Relaxed structures: amorphous Ta0.7Sc0.3O1.6N0.4 on GaN

The learned potential PET-MAD made the insulator by melting and quenching. DFT then relaxed each cell, the stacks only partly.

A periodic stack with two interfaces, and hydrogen caps where the channel is cut (Ga120H18N136O64Sc11Ta25), relaxed in r2SCAN:
374
Lattice="9.5674 5.5237 0 -9.5674 5.5237 0 0 0 46.7109" pbc="T T T"
Ga -3.238 5.524 0.04
Ga -0.072 5.493 0.002
Ga -1.624 8.312 0.018
Ga -1.658 2.735 0.061
Ga 6.331 5.536 0.147
Ga 9.528 5.525 0.096
Ga 1.592 8.321 0.089
N -0.014 1.87 0.613
N 3.183 1.887 0.64
N -4.838 4.587 0.591
N 1.54 4.612 0.626
N 4.691 4.627 0.62
N -3.224 7.378 0.626
N -0.026 7.357 0.585
N -7.986 4.637 0.695
N -1.645 4.588 0.681
N 7.94 4.608 0.708
N 3.167 7.378 0.675
N 6.334 7.373 0.708
Ga -3.199 1.849 2.624
Ga 3.191 1.848 2.576
Ga 0.003 1.851 2.586
Ga -7.966 4.611 2.612
Ga -4.797 4.595 2.56
Ga -1.6 4.602 2.609
Ga 1.591 4.604 2.577
Ga 4.76 4.6 2.58
Ga 7.972 4.602 2.629
Ga -3.199 7.368 2.582
Ga -0.003 7.362 2.578
Ga 3.195 7.364 2.598
N 0 0 3.237
N -4.784 2.762 3.237
N -1.595 2.762 3.237
N 1.595 2.762 3.237
N 4.784 2.762 3.237
N -6.378 5.524 3.237
N -3.189 5.524 3.237
N 0 5.524 3.237
N 3.189 5.524 3.237
N 6.378 5.524 3.237
N -1.595 8.286 3.237
N 1.595 8.286 3.237
Ga 0 0 5.194
Ga -4.784 2.762 5.194
Ga -1.595 2.762 5.194
Ga 1.595 2.762 5.194
Ga 4.784 2.762 5.194
Ga -6.378 5.524 5.194
Ga -3.189 5.524 5.194
Ga 0 5.524 5.194
Ga 3.189 5.524 5.194
Ga 6.378 5.524 5.194
Ga -1.595 8.286 5.194
Ga 1.595 8.286 5.194
N -3.189 1.841 5.835
N 0 1.841 5.835
N 3.189 1.841 5.835
N -7.973 4.603 5.835
N -4.784 4.603 5.835
N -1.595 4.603 5.835
N 1.595 4.603 5.835
N 4.784 4.603 5.835
N 7.973 4.603 5.835
N -3.189 7.365 5.835
N 0 7.365 5.835
N 3.189 7.365 5.835
Ga -3.189 1.841 7.791
Ga 0 1.841 7.791
Ga 3.189 1.841 7.791
Ga -7.973 4.603 7.791
Ga -4.784 4.603 7.791
Ga -1.595 4.603 7.791
Ga 1.595 4.603 7.791
Ga 4.784 4.603 7.791
Ga 7.973 4.603 7.791
Ga -3.189 7.365 7.791
Ga 0 7.365 7.791
Ga 3.189 7.365 7.791
N 0 0 8.432
N -4.784 2.762 8.432
N -1.595 2.762 8.432
N 1.595 2.762 8.432
N 4.784 2.762 8.432
N -6.378 5.524 8.432
N -3.189 5.524 8.432
N 0 5.524 8.432
N 3.189 5.524 8.432
N 6.378 5.524 8.432
N -1.595 8.286 8.432
N 1.595 8.286 8.432
Ga 0 0 10.389
Ga -4.784 2.762 10.389
Ga -1.595 2.762 10.389
Ga 1.595 2.762 10.389
Ga 4.784 2.762 10.389
Ga -6.378 5.524 10.389
Ga -3.189 5.524 10.389
Ga 0 5.524 10.389
Ga 3.189 5.524 10.389
Ga 6.378 5.524 10.389
Ga -1.595 8.286 10.389
Ga 1.595 8.286 10.389
N -3.189 1.841 11.029
N 0 1.841 11.029
N 3.189 1.841 11.029
N -7.973 4.603 11.029
N -4.784 4.603 11.029
N -1.595 4.603 11.029
N 1.595 4.603 11.029
N 4.784 4.603 11.029
N 7.973 4.603 11.029
N -3.189 7.365 11.029
N 0 7.365 11.029
N 3.189 7.365 11.029
H -3.189 1.841 12.049
H 0 1.841 12.049
H 3.189 1.841 12.049
H -7.973 4.603 12.049
H -1.595 4.603 12.049
H 4.784 4.603 12.049
H -3.189 7.365 12.049
H 0 7.365 12.049
H 3.189 7.365 12.049
H -3.189 1.841 16.009
H 0 1.841 16.009
H 3.189 1.841 16.009
H -7.973 4.603 16.009
H -1.595 4.603 16.009
H 4.784 4.603 16.009
H -3.189 7.365 16.009
H 0 7.365 16.009
H 3.189 7.365 16.009
N -3.189 1.841 17.029
N 0 1.841 17.029
N 3.189 1.841 17.029
N -7.973 4.603 17.029
N -4.784 4.603 17.029
N -1.595 4.603 17.029
N 1.595 4.603 17.029
N 4.784 4.603 17.029
N 7.973 4.603 17.029
N -3.189 7.365 17.029
N 0 7.365 17.029
N 3.189 7.365 17.029
Ga 0 0 17.669
Ga -4.784 2.762 17.669
Ga -1.595 2.762 17.669
Ga 1.595 2.762 17.669
Ga 4.784 2.762 17.669
Ga -6.378 5.524 17.669
Ga -3.189 5.524 17.669
Ga 0 5.524 17.669
Ga 3.189 5.524 17.669
Ga 6.378 5.524 17.669
Ga -1.595 8.286 17.669
Ga 1.595 8.286 17.669
N 0 0 19.626
N -4.784 2.762 19.626
N -1.595 2.762 19.626
N 1.595 2.762 19.626
N 4.784 2.762 19.626
N -6.378 5.524 19.626
N -3.189 5.524 19.626
N 0 5.524 19.626
N 3.189 5.524 19.626
N 6.378 5.524 19.626
N -1.595 8.286 19.626
N 1.595 8.286 19.626
Ga -3.189 1.841 20.266
Ga 0 1.841 20.266
Ga 3.189 1.841 20.266
Ga -7.973 4.603 20.266
Ga -4.784 4.603 20.266
Ga -1.595 4.603 20.266
Ga 1.595 4.603 20.266
Ga 4.784 4.603 20.266
Ga 7.973 4.603 20.266
Ga -3.189 7.365 20.266
Ga 0 7.365 20.266
Ga 3.189 7.365 20.266
N -3.189 1.841 22.223
N 0 1.841 22.223
N 3.189 1.841 22.223
N -7.973 4.603 22.223
N -4.784 4.603 22.223
N -1.595 4.603 22.223
N 1.595 4.603 22.223
N 4.784 4.603 22.223
N 7.973 4.603 22.223
N -3.189 7.365 22.223
N 0 7.365 22.223
N 3.189 7.365 22.223
Ga 0 0 22.863
Ga -4.784 2.762 22.863
Ga -1.595 2.762 22.863
Ga 1.595 2.762 22.863
Ga 4.784 2.762 22.863
Ga -6.378 5.524 22.863
Ga -3.189 5.524 22.863
Ga 0 5.524 22.863
Ga 3.189 5.524 22.863
Ga 6.378 5.524 22.863
Ga -1.595 8.286 22.863
Ga 1.595 8.286 22.863
N 0 0 24.82
N -4.784 2.762 24.82
N -1.595 2.762 24.82
N 1.595 2.762 24.82
N 4.784 2.762 24.82
N -6.378 5.524 24.82
N -3.189 5.524 24.82
N 0 5.524 24.82
N 3.189 5.524 24.82
N 6.378 5.524 24.82
N -1.595 8.286 24.82
N 1.595 8.286 24.82
Ga -4.784 4.62 25.426
Ga -1.583 4.59 25.448
Ga -3.183 7.37 25.435
Ga 3.175 7.353 25.442
Ga -3.152 1.833 25.473
Ga 0.018 1.841 25.508
Ga 3.182 1.845 25.457
Ga -7.978 4.606 25.454
Ga 1.606 4.589 25.477
Ga 4.781 4.601 25.479
Ga 7.974 4.605 25.497
Ga 0 7.373 25.453
N -7.957 4.602 27.379
N -4.752 4.6 27.413
N -1.537 4.573 27.374
N 1.639 4.578 27.419
N 4.784 4.577 27.413
N -6.357 7.332 27.371
N -3.146 7.351 27.353
N 0.03 7.389 27.39
N 3.216 7.357 27.416
N 0.073 1.821 27.457
N -3.102 1.855 27.486
N 7.978 4.609 27.47
Ga -4.737 2.743 27.763
Ga 0.055 5.517 27.927
Ga -6.368 5.519 28.01
Ga -3.133 5.518 27.966
Ga -4.755 8.238 27.975
Ga -1.588 8.285 28.043
Ga 1.615 8.313 28.044
Ga -9.541 5.508 28.083
Ga 3.215 5.492 28.116
Ga 1.686 2.748 28.198
Ga -1.463 2.78 28.164
Ga 6.363 5.496 28.16
O -4.765 7.808 29.739
O -2.795 5.398 29.753
O 0.081 5.776 29.781
O -0.925 2.881 29.938
O -6.429 5.284 29.851
O 6.006 5.543 29.889
O 3.083 5.727 29.92
O -1.696 8.016 29.889
O 1.672 8.446 29.889
O 0.197 10.839 29.939
N 1.981 2.693 30.052
Ta -1.49 6.36 30.654
Ta -7.878 4.837 30.948
Sc 1.727 6.758 30.989
Ta -5.924 7.6 31.155
Ta 0.382 2.539 31.252
Sc 4.704 5.417 31.278
O -7.796 6.543 31.867
O -5.172 6.117 32.058
O -0.124 6.842 32.115
N 4.422 3.479 32.25
O -2.145 5.376 32.301
O 3.308 6.718 32.306
O -0.778 1.426 32.41
N 0.6 4.085 32.373
N 1.776 9.092 32.522
O 5.995 6.29 32.591
O -1.346 9.7 32.886
Sc -3.932 5.398 33.303
Ta 7.587 5.877 33.345
Ta -0.562 5.112 33.435
Ta 3.231 8.207 33.48
Sc -0.02 8.402 33.528
O -4.793 3.669 33.785
Ta 5.227 3.149 34.045
N -3.293 7.085 34.355
O -1.483 3.842 34.482
O -0.033 6.464 34.684
O 6.28 4.658 34.758
N 3.702 2.795 35.045
O 2.471 7.619 34.996
O -1.685 1.06 35.147
O 0.269 9.182 35.322
O -7.15 5.626 35.494
Ta -1.687 2.946 36.265
Sc -2.782 6.86 36.388
Ta -6.303 7.121 36.42
Sc 0.919 7.345 36.435
Ta 6.916 5.228 36.622
Ta 0.987 10.401 36.617
O -2.685 8.791 36.894
N -2.548 4.57 36.974
O 4.945 5.368 37.018
O -4.731 6.301 37.072
O 8.783 5.122 37.229
N -2.713 1.668 37.321
N -0.143 3.387 37.301
O 2.083 6.036 37.397
O 1.505 1.152 37.543
N 2.955 3.197 37.633
N -0.909 6.787 37.602
O 1.607 9 37.566
Ta 3.437 5.056 38.097
Ta -1.127 5.027 38.268
Sc -4.234 4.696 38.485
Ta 1.339 2.873 38.661
O -4.602 2.836 38.846
O 6.84 5.055 38.786
Sc -1.832 8.623 38.872
Ta 6.105 6.856 39.088
O -3.298 7.681 39.531
O 2.331 4.382 39.685
N -2.496 4.964 39.714
O 4.404 5.86 39.664
O -0.127 3.915 39.787
O -5.279 5.57 39.983
O 1.741 1.626 40.068
O -2.185 2.079 40.251
O -0.365 7.975 40.282
O 1.839 9.74 40.435
Ta -1.647 3.771 41.041
Ta -6.892 5.828 40.955
Sc -3.622 6.58 41.066
Sc 3.248 5.294 41.315
Ta 0.998 8.304 41.438
N 1.837 6.596 42.228
O -5.542 6.758 42.168
O -2.495 5.195 42.261
O -3.064 8.031 42.385
O -0.321 4.002 42.529
O -2.652 2.816 42.619
O 2.886 3.772 42.604
O -7.98 6.161 42.573
O 4.509 6.59 42.582
O 6.717 5.265 42.703
O 2.802 9.145 42.75
O 0.172 9.224 42.783
Sc 1.334 4.683 43.615
Ta 6.147 6.868 43.646
Ta 3.102 7.499 43.734
Ta 3.312 2.091 43.791
Ta -3.049 9.151 43.794
Ta -1.884 4.339 43.925
Ta -8.086 4.833 43.955
N 4.822 2.879 44.689
O 1.809 2.989 44.812
N -6.608 5.909 44.804
N 4.752 7.79 44.788
O -1.962 2.632 44.916
O -0.326 5.094 44.875
O -3.094 5.299 44.93
O 2.548 5.909 44.871
O -1.746 8.47 44.907
O 6.328 5.455 45.038
O 1.873 8.595 44.98
O 0.065 10.923 44.991
Ga 4.764 2.797 46.638
Ga 4.759 8.253 46.635
Ga 1.589 2.78 46.671
Ga -6.408 5.575 46.663
Ga 3.093 5.578 46.666

A periodic stack with two interfaces, and hydrogen caps where the channel is cut (Ga120H18N136O64Sc11Ta25), relaxed in r2SCAN:
374
Lattice="9.5674 5.5237 0 -9.5674 5.5237 0 0 0 46.4531" pbc="T T T"
Ga -0.004 0.003 -0.003
Ga -3.147 5.549 0.023
Ga -6.348 5.559 -0.004
Ga -4.788 2.81 0.097
Ga 3.21 5.552 0.054
Ga -1.579 2.801 0.318
N 0.034 1.864 0.596
N 3.222 1.868 0.633
N -7.952 4.638 0.619
N 7.94 4.635 0.61
N -3.17 7.396 0.627
N -0.009 7.361 0.621
N -3.18 1.866 0.662
N -4.763 4.645 0.677
N -1.55 4.635 0.697
N 1.614 4.624 0.651
N 4.794 4.61 0.654
N 3.179 7.411 0.66
Ga 0.026 1.836 2.601
Ga 3.198 1.847 2.571
Ga -7.963 4.603 2.574
Ga -4.784 4.615 2.604
Ga -1.585 4.629 2.634
Ga 1.593 4.606 2.576
Ga 4.783 4.597 2.588
Ga 7.962 4.602 2.564
Ga -3.188 7.377 2.575
Ga -0.004 7.361 2.563
Ga 3.177 7.37 2.598
Ga 6.367 7.356 2.63
N 0 0 3.237
N -4.784 2.762 3.237
N -1.595 2.762 3.237
N 1.595 2.762 3.237
N 4.784 2.762 3.237
N -6.378 5.524 3.237
N -3.189 5.524 3.237
N 0 5.524 3.237
N 3.189 5.524 3.237
N 6.378 5.524 3.237
N -1.595 8.286 3.237
N 1.595 8.286 3.237
Ga 0 0 5.194
Ga -4.784 2.762 5.194
Ga -1.595 2.762 5.194
Ga 1.595 2.762 5.194
Ga 4.784 2.762 5.194
Ga -6.378 5.524 5.194
Ga -3.189 5.524 5.194
Ga 0 5.524 5.194
Ga 3.189 5.524 5.194
Ga 6.378 5.524 5.194
Ga -1.595 8.286 5.194
Ga 1.595 8.286 5.194
N -3.189 1.841 5.834
N 0 1.841 5.834
N 3.189 1.841 5.834
N -7.973 4.603 5.834
N -4.784 4.603 5.834
N -1.595 4.603 5.834
N 1.595 4.603 5.834
N 4.784 4.603 5.834
N 7.973 4.603 5.834
N -3.189 7.365 5.834
N 0 7.365 5.834
N 3.189 7.365 5.834
Ga -3.189 1.841 7.792
Ga 0 1.841 7.792
Ga 3.189 1.841 7.792
Ga -7.973 4.603 7.792
Ga -4.784 4.603 7.792
Ga -1.595 4.603 7.792
Ga 1.595 4.603 7.792
Ga 4.784 4.603 7.792
Ga 7.973 4.603 7.792
Ga -3.189 7.365 7.792
Ga 0 7.365 7.792
Ga 3.189 7.365 7.792
N 0 0 8.432
N -4.784 2.762 8.432
N -1.595 2.762 8.432
N 1.595 2.762 8.432
N 4.784 2.762 8.432
N -6.378 5.524 8.432
N -3.189 5.524 8.432
N 0 5.524 8.432
N 3.189 5.524 8.432
N 6.378 5.524 8.432
N -1.595 8.286 8.432
N 1.595 8.286 8.432
Ga 0 0 10.389
Ga -4.784 2.762 10.389
Ga -1.595 2.762 10.389
Ga 1.595 2.762 10.389
Ga 4.784 2.762 10.389
Ga -6.378 5.524 10.389
Ga -3.189 5.524 10.389
Ga 0 5.524 10.389
Ga 3.189 5.524 10.389
Ga 6.378 5.524 10.389
Ga -1.595 8.286 10.389
Ga 1.595 8.286 10.389
N -3.189 1.841 11.029
N 0 1.841 11.029
N 3.189 1.841 11.029
N -7.973 4.603 11.029
N -4.784 4.603 11.029
N -1.595 4.603 11.029
N 1.595 4.603 11.029
N 4.784 4.603 11.029
N 7.973 4.603 11.029
N -3.189 7.365 11.029
N 0 7.365 11.029
N 3.189 7.365 11.029
H -3.189 1.841 12.049
H 0 1.841 12.049
H 3.189 1.841 12.049
H -7.973 4.603 12.049
H -1.595 4.603 12.049
H 4.784 4.603 12.049
H -3.189 7.365 12.049
H 0 7.365 12.049
H 3.189 7.365 12.049
H -3.189 1.841 16.009
H 0 1.841 16.009
H 3.189 1.841 16.009
H -7.973 4.603 16.009
H -1.595 4.603 16.009
H 4.784 4.603 16.009
H -3.189 7.365 16.009
H 0 7.365 16.009
H 3.189 7.365 16.009
N -3.189 1.841 17.029
N 0 1.841 17.029
N 3.189 1.841 17.029
N -7.973 4.603 17.029
N -4.784 4.603 17.029
N -1.595 4.603 17.029
N 1.595 4.603 17.029
N 4.784 4.603 17.029
N 7.973 4.603 17.029
N -3.189 7.365 17.029
N 0 7.365 17.029
N 3.189 7.365 17.029
Ga 0 0 17.669
Ga -4.784 2.762 17.669
Ga -1.595 2.762 17.669
Ga 1.595 2.762 17.669
Ga 4.784 2.762 17.669
Ga -6.378 5.524 17.669
Ga -3.189 5.524 17.669
Ga 0 5.524 17.669
Ga 3.189 5.524 17.669
Ga 6.378 5.524 17.669
Ga -1.595 8.286 17.669
Ga 1.595 8.286 17.669
N 0 0 19.626
N -4.784 2.762 19.626
N -1.595 2.762 19.626
N 1.595 2.762 19.626
N 4.784 2.762 19.626
N -6.378 5.524 19.626
N -3.189 5.524 19.626
N 0 5.524 19.626
N 3.189 5.524 19.626
N 6.378 5.524 19.626
N -1.595 8.286 19.626
N 1.595 8.286 19.626
Ga -3.189 1.841 20.266
Ga 0 1.841 20.266
Ga 3.189 1.841 20.266
Ga -7.973 4.603 20.266
Ga -4.784 4.603 20.266
Ga -1.595 4.603 20.266
Ga 1.595 4.603 20.266
Ga 4.784 4.603 20.266
Ga 7.973 4.603 20.266
Ga -3.189 7.365 20.266
Ga 0 7.365 20.266
Ga 3.189 7.365 20.266
N -3.189 1.841 22.223
N 0 1.841 22.223
N 3.189 1.841 22.223
N -7.973 4.603 22.223
N -4.784 4.603 22.223
N -1.595 4.603 22.223
N 1.595 4.603 22.223
N 4.784 4.603 22.223
N 7.973 4.603 22.223
N -3.189 7.365 22.223
N 0 7.365 22.223
N 3.189 7.365 22.223
Ga 0 0 22.863
Ga -4.784 2.762 22.863
Ga -1.595 2.762 22.863
Ga 1.595 2.762 22.863
Ga 4.784 2.762 22.863
Ga -6.378 5.524 22.863
Ga -3.189 5.524 22.863
Ga 0 5.524 22.863
Ga 3.189 5.524 22.863
Ga 6.378 5.524 22.863
Ga -1.595 8.286 22.863
Ga 1.595 8.286 22.863
N 0 0 24.82
N -4.784 2.762 24.82
N -1.595 2.762 24.82
N 1.595 2.762 24.82
N 4.784 2.762 24.82
N -6.378 5.524 24.82
N -3.189 5.524 24.82
N 0 5.524 24.82
N 3.189 5.524 24.82
N 6.378 5.524 24.82
N -1.595 8.286 24.82
N 1.595 8.286 24.82
Ga -3.186 1.847 25.443
Ga -3.202 7.359 25.432
Ga -1.583 10.128 25.437
Ga -0.005 1.834 25.488
Ga -4.787 4.599 25.452
Ga -1.593 4.607 25.464
Ga 1.593 4.618 25.495
Ga 4.783 4.592 25.462
Ga -6.388 7.357 25.479
Ga 0 7.362 25.47
Ga 3.196 7.353 25.474
Ga 1.585 10.128 25.477
N -3.18 1.835 27.382
N 4.805 4.538 27.407
N -4.808 4.562 27.388
N -1.599 4.607 27.4
N -6.439 7.321 27.446
N -3.24 7.321 27.354
N 3.213 7.306 27.432
N -0.021 7.368 27.439
N -1.573 10.103 27.359
N 1.556 10.102 27.426
N -0.026 1.818 27.461
N 1.579 4.647 27.474
Ga 6.411 5.5 27.939
Ga -1.662 8.271 27.939
Ga -1.61 2.769 28.043
Ga -3.222 5.496 28.027
Ga 1.602 8.255 28.032
Ga 4.795 8.254 28.018
Ga 1.546 2.778 28.051
Ga -6.411 5.444 28.054
Ga 3.241 5.472 28.132
Ga -0.051 5.55 28.123
Ga -4.804 8.218 28.055
Ga -0.033 11.011 28.16
O 6.678 5.583 29.751
O 1.908 8.171 29.827
O -2.115 8.272 29.751
O -4.554 2.639 29.906
O -1.718 3.099 29.883
O 1.415 3.115 29.88
O -6.31 5.06 29.899
O 3.701 5.15 29.924
N -3.358 5.556 29.913
O -5.131 7.846 29.88
O -0.441 5.759 29.972
N -0.17 10.865 30.048
Sc 3.005 3.506 30.951
Ta -3.151 3.618 31.045
Sc 5.151 6.166 31.01
Ta -1.924 6.544 31.017
Ta -1.833 9.885 31.005
Ta -5.051 6.275 31.083
Ta 2.975 8.859 31.176
Sc 0.058 3.856 31.284
Ta -8.809 5.955 31.63
O -6.724 6.919 31.775
O -1.045 8.113 31.834
O -4.871 4.397 31.854
O 6.096 4.631 31.931
O -1.811 4.78 31.974
O 3.429 7.107 31.975
O -3.127 2.068 32.124
O 1.858 4.702 32.145
O -3.572 6.922 32.07
N 0.018 2.08 32.235
N 1.68 9.615 32.304
N -0.774 10.592 32.585
Sc -1.623 1.473 33.461
Ta 2.373 6.135 33.507
Ta 0.05 8.908 33.487
O 0.76 7.048 33.644
O -1.719 8.496 34.347
O 3.434 7.381 34.53
O -1.668 2.878 34.811
O 2.642 4.907 34.834
O 7.069 5.728 34.8
O 0.602 9.736 35.009
O -4.444 3.962 35.325
Ta 6.835 4.075 35.481
O 4.97 3.875 35.758
Ta -2.796 3.565 36.116
Ta 3.973 8.098 36.209
O 2.302 2.667 36.793
Ta 3.34 4.335 36.779
O -2.131 5.145 36.77
Sc 0.47 9.57 36.956
N 3.618 6.316 37.119
N 2.4 8.651 37.14
O -1.812 9.524 37.084
N -3.763 2.282 37.191
O 0.06 7.498 37.166
O 1.524 5.005 37.381
O 0.592 0.42 37.512
Sc -1.696 6.695 37.837
Ta 1.715 6.826 37.838
O -3.521 7.447 37.954
Ta 1.116 2.067 38.101
O -0.644 2.885 38.195
N 4.325 4.086 38.543
Sc 5.198 6.356 38.5
O -0.63 5.592 39.171
Ta -3.527 8.81 39.188
O -7.09 6.81 39.302
O 6.697 5.194 39.586
O 1.523 6.927 39.727
O -1.578 7.92 39.736
O 1.182 3.292 39.837
Ta -0.783 3.791 39.947
O -2.735 4.073 39.87
O 4.604 7.587 39.936
O 2.384 9.622 40.006
O -0.12 0.238 40.301
Sc 3.182 2.955 40.441
Ta -7.885 5.593 40.736
Ta -0.369 6.82 40.8
O -4.284 8.284 40.77
O -1.522 2.239 40.987
Ta -3.629 2.885 41.124
Sc 2.749 7.988 41.136
Ta 7.628 5.753 41.173
N -0.235 4.948 41.632
O -6.941 6.94 41.804
O 0.699 7.904 41.925
N 6.069 6.635 42.105
N -5.182 3.368 42.251
O -1.747 6.918 42.305
N -1.649 9.818 42.316
O 3.301 3.729 42.362
O 3.141 6.419 42.377
O -8.233 4.817 42.455
O -2.785 3.994 42.624
O -4.511 6.453 42.675
Sc -2.996 8.317 43.097
Ta -1.413 5.277 43.303
Sc 1.929 4.944 43.411
Ta 3.357 2.149 43.493
Ta -4.527 4.817 43.542
Ta 4.663 6.839 43.534
Ta 0.055 9.415 43.527
N 1.995 2.853 44.534
N 0.065 5.26 44.492
O -4.611 8.328 44.524
O -1.576 8.407 44.547
N -2.93 5.328 44.646
O -6.015 5.698 44.597
O 1.238 8.429 44.629
O -0.129 10.89 44.641
O -4.823 2.927 44.704
O 3.246 5.776 44.692
O 5.877 5.875 44.65
Ga 1.646 2.813 46.364
Ga 4.816 2.792 46.415
Ga 0.038 5.522 46.354
Ga 6.341 5.551 46.391
Ga -1.582 8.3 46.399
Ga 1.574 8.301 46.421
